Relaxed structures: CaYIn6

In CaYIn6, one Y atom in 4 was replaced by Sr, La or Hf. All runs used one cell of 32 atoms, in which the atoms and the lattice relaxed.

CaYIn6 (P4/mmm), relaxed in r2SCAN:
{"group": "P4/mmm", "cell": {"a": 4.653, "c": 9.267}, "sites": [["Ca", "1a", 0, 0, 0], ["In", "1c", 0.5, 0.5, 0], ["In", "1d", 0.5, 0.5, 0.5], ["In", "4i", 0, 0.5, 0.2506], ["Y", "1b", 0, 0, 0.5]]}

CaYIn6 (P4/mmm), relaxed in PBEsol:
{"group": "P4/mmm", "cell": {"a": 4.599, "c": 9.183}, "sites": [["Ca", "1a", 0, 0, 0], ["In", "1c", 0.5, 0.5, 0], ["In", "1d", 0.5, 0.5, 0.5], ["In", "4i", 0, 0.5, 0.2508], ["Y", "1b", 0, 0, 0.5]]}

Sr substituting for Y in CaYIn6 (P4/mmm), 1 in 4, relaxed in r2SCAN:
{"group": "I4/mmm", "cell": {"a": 9.351, "c": 18.646}, "sites": [["Ca", "4d", 0, 0.5, 0.25], ["Ca", "4e", 0, 0, 0.2492], ["In", "8f", 0.25, 0.25, 0.25], ["In", "8h", 0.2464, 0.2464, 0.5], ["In", "16n", 0, 0.2492, 0.3752], ["In", "16n", 0, 0.2537, 0.1261], ["Sr", "2a", 0, 0, 0], ["Y", "2b", 0, 0, 0.5], ["Y", "4c", 0, 0.5, 0]]}

Sr substituting for Y in CaYIn6 (P4/mmm), 1 in 4, relaxed in PBEsol:
{"group": "I4/mmm", "cell": {"a": 9.243, "c": 18.47}, "sites": [["Ca", "4d", 0, 0.5, 0.25], ["Ca", "4e", 0, 0, 0.2494], ["In", "8f", 0.25, 0.25, 0.25], ["In", "8h", 0.2467, 0.2467, 0.5], ["In", "16n", 0, 0.2493, 0.3754], ["In", "16n", 0, 0.2536, 0.1259], ["Sr", "2a", 0, 0, 0], ["Y", "2b", 0, 0, 0.5], ["Y", "4c", 0, 0.5, 0]]}

La substituting for Y in CaYIn6 (P4/mmm), 1 in 4, relaxed in r2SCAN:
{"group": "I4/mmm", "cell": {"a": 9.341, "c": 18.644}, "sites": [["Ca", "4d", 0, 0.5, 0.25], ["Ca", "4e", 0, 0, 0.2488], ["In", "8f", 0.25, 0.25, 0.25], ["In", "8h", 0.2466, 0.2466, 0.5], ["In", "16n", 0, 0.2491, 0.3752], ["In", "16n", 0, 0.2537, 0.1264], ["La", "2a", 0, 0, 0], ["Y", "2b", 0, 0, 0.5], ["Y", "4c", 0, 0.5, 0]]}

La substituting for Y in CaYIn6 (P4/mmm), 1 in 4, relaxed in PBEsol:
{"group": "I4/mmm", "cell": {"a": 9.231, "c": 18.47}, "sites": [["Ca", "4d", 0, 0.5, 0.25], ["Ca", "4e", 0, 0, 0.2488], ["In", "8f", 0.25, 0.25, 0.25], ["In", "8h", 0.2469, 0.2469, 0.5], ["In", "16n", 0, 0.2492, 0.3754], ["In", "16n", 0, 0.2535, 0.1261], ["La", "2a", 0, 0, 0], ["Y", "2b", 0, 0, 0.5], ["Y", "4c", 0, 0.5, 0]]}

Hf substituting for Y in CaYIn6 (P4/mmm), 1 in 4, relaxed in r2SCAN:
{"group": "I4/mmm", "cell": {"a": 9.257, "c": 18.468}, "sites": [["Ca", "4d", 0, 0.5, 0.25], ["Ca", "4e", 0, 0, 0.2516], ["Hf", "2a", 0, 0, 0], ["In", "8f", 0.25, 0.25, 0.25], ["In", "8h", 0.2459, 0.2459, 0], ["In", "16n", 0, 0.2456, 0.1226], ["In", "16n", 0, 0.2507, 0.3756], ["Y", "2b", 0, 0, 0.5], ["Y", "4c", 0, 0.5, 0]]}

Hf substituting for Y in CaYIn6 (P4/mmm), 1 in 4, relaxed in PBEsol:
{"group": "I4/mmm", "cell": {"a": 9.157, "c": 18.29}, "sites": [["Ca", "4d", 0, 0.5, 0.25], ["Ca", "4e", 0, 0, 0.2512], ["Hf", "2a", 0, 0, 0], ["In", "8f", 0.25, 0.25, 0.25], ["In", "8h", 0.2464, 0.2464, 0], ["In", "16n", 0, 0.2461, 0.1228], ["In", "16n", 0, 0.2506, 0.3756], ["Y", "2b", 0, 0, 0.5], ["Y", "4c", 0, 0.5, 0]]}
